Relaxed structures: F-43m InSb(100) on Fm-3m SrTe(100)

2 cells of InSb(100) on 2 of SrTe(100), with [001] along [001]; the film is strained by +2.3% and +2.3% in the plane and −2.6% along its normal. The learned potential PET-MAD placed the film on the substrate, for up to three pairs of terminations. DFT then relaxed up to 6 Å on each side of the interface, with the rest of the substrate held and the rest of the film rigid, and the same atoms of each slab alone.

The interface (14 In, 14 Sb, 12 Sr and 12 Te atoms), relaxed in r2SCAN+rVV10:
52
Lattice="4.723 4.723 0 -4.723 4.723 0 0 0 53.76" pbc="T T F"
Te 0.004 0.004 7.331
Te 0.004 4.727 7.331
Sr -2.355 2.364 7.457
Sr -2.355 7.087 7.457
Te -2.358 2.366 10.716
Te 2.365 2.366 10.716
Sr -4.716 4.728 10.673
Sr 0.007 4.728 10.673
Te 0 0 14.023
Sr -2.361 2.361 14.023
Sr 2.361 2.361 14.023
Te 0 4.723 14.023
Sr 0 0 17.363
Te -2.362 2.362 17.363
Te 2.361 2.361 17.363
Sr 0 4.723 17.363
Sr 2.357 2.414 20.709
Te -4.672 4.716 20.667
Te -0.061 4.718 20.665
Sr 2.359 7.017 20.708
Sr -4.562 4.706 23.954
Sr -0.179 4.712 23.953
Te 2.349 2.522 24.066
Te 2.352 6.897 24.067
In 2.349 4.711 26.535
Sb -4.417 4.707 27.273
Sb -0.331 4.708 27.272
In -0.01 2.348 28.874
In -0.013 7.067 28.87
Sb 2.353 2.355 30.473
Sb 2.35 7.058 30.471
In -2.38 4.707 32.036
In 2.343 4.707 32.036
Sb -0.019 4.707 33.625
Sb 4.704 4.707 33.625
In -0.019 2.346 35.214
In -0.019 7.069 35.214
Sb 2.343 2.346 36.803
Sb 2.343 7.069 36.803
In -2.38 4.707 38.392
In 2.343 4.707 38.392
Sb -0.019 4.707 39.981
Sb 4.704 4.707 39.981
In -0.019 2.346 41.57
In -0.019 7.069 41.57
Sb 2.331 2.35 43.146
Sb 2.355 7.07 43.146
In -2.385 4.712 44.759
In 2.345 4.71 44.759
In -0.019 2.354 46.347
Sb -0.02 5.048 46.417
Sb -0.019 9.106 46.429

The strained slab of F-43m InSb(100) alone (14 In and 14 Sb atoms), relaxed in r2SCAN+rVV10:
28
Lattice="4.723 4.723 0 -4.723 4.723 0 0 0 33.6" pbc="T T F"
Sb -4.403 4.705 7.143
Sb -0.338 4.705 7.142
In 2.353 4.701 7.06
In -0.015 2.344 8.838
In -0.014 7.066 8.837
Sb 2.347 2.349 10.452
Sb 2.346 7.065 10.452
In -2.38 4.707 12.026
In 2.343 4.707 12.026
Sb -0.019 4.707 13.616
Sb 4.704 4.707 13.616
In -0.019 2.346 15.205
In -0.019 7.069 15.205
Sb 2.343 2.346 16.794
Sb 2.343 7.069 16.794
In -2.38 4.707 18.383
In 2.343 4.707 18.383
Sb -0.019 4.707 19.972
Sb 4.704 4.707 19.972
In -0.019 2.346 21.561
In -0.019 7.069 21.561
Sb 2.331 2.35 23.137
Sb 2.355 7.07 23.137
In -2.385 4.712 24.75
In 2.345 4.71 24.75
In -0.019 2.354 26.337
Sb -0.02 5.048 26.407
Sb -0.019 9.106 26.419

The interface (14 In, 14 Sb, 12 Sr and 12 Te atoms), relaxed in r2SCAN+rVV10:
52
Lattice="4.723 4.723 0 -4.723 4.723 0 0 0 56" pbc="T T F"
Te 0.004 0.004 6.806
Te 0.004 4.727 6.806
Sr -2.355 2.364 6.932
Sr -2.355 7.087 6.932
Sr -4.716 4.728 10.148
Sr 0.007 4.728 10.148
Te -2.358 2.366 10.19
Te 2.365 2.366 10.19
Te 0 0 13.497
Sr -2.361 2.361 13.497
Sr 2.361 2.361 13.497
Te 0 4.723 13.497
Sr 0 0 16.837
Te -2.362 2.362 16.837
Te 2.361 2.361 16.837
Sr 0 4.723 16.837
Sr -2.368 2.367 20.177
Te 0.005 4.72 20.167
Te 4.706 4.721 20.169
Sr -2.368 7.074 20.174
Te -2.374 2.415 23.514
Sr 0.006 4.717 23.477
Sr 4.692 4.718 23.48
Te -2.372 7.02 23.51
Sb 2.34 4.705 26.063
In 2.318 2.941 28.207
In 2.318 6.475 28.204
Sb -0.045 2.354 29.713
Sb -0.041 7.074 29.712
In -0.052 4.714 31.32
In 4.693 4.715 31.319
Sb -2.402 4.715 32.911
Sb 2.321 4.715 32.911
In 2.321 2.353 34.5
In 2.321 7.076 34.5
Sb -0.041 2.353 36.09
Sb -0.041 7.076 36.09
In -0.041 4.715 37.679
In 4.682 4.715 37.679
Sb -2.402 4.715 39.268
Sb 2.321 4.715 39.268
In 2.321 2.353 40.857
In 2.321 7.076 40.857
Sb -0.041 2.353 42.446
Sb -0.041 7.076 42.446
In -0.042 4.738 44.016
In 4.679 4.691 44.032
Sb -2.394 4.747 45.638
Sb 2.309 4.749 45.64
In -1.81 2.395 47.105
In 1.713 2.393 47.096
Sb -0.045 2.177 49.187

The strained slab of F-43m InSb(100) alone (14 In and 14 Sb atoms), relaxed in r2SCAN+rVV10:
28
Lattice="4.723 4.723 0 -4.723 4.723 0 0 0 38.4" pbc="T T F"
Sb 3.058 4.725 7.861
In 2.171 2.964 9.725
In 2.171 6.483 9.727
Sb -0.158 2.411 11.227
Sb -0.161 7.028 11.227
In 4.699 4.719 12.799
In -0.051 4.719 12.874
Sb -2.405 4.717 14.43
Sb 2.318 4.717 14.43
In 2.318 2.355 16.02
In 2.318 7.078 16.02
Sb -0.044 2.355 17.609
Sb -0.044 7.078 17.609
In -0.044 4.717 19.198
In 4.679 4.717 19.198
Sb -2.405 4.717 20.787
Sb 2.318 4.717 20.787
In 2.318 2.355 22.376
In 2.318 7.078 22.376
Sb -0.044 2.355 23.965
Sb -0.044 7.078 23.965
In -0.045 4.74 25.535
In 4.676 4.693 25.551
Sb -2.397 4.749 27.157
Sb 2.306 4.751 27.159
In -1.813 2.397 28.624
In 1.71 2.395 28.615
Sb -0.048 2.179 30.706
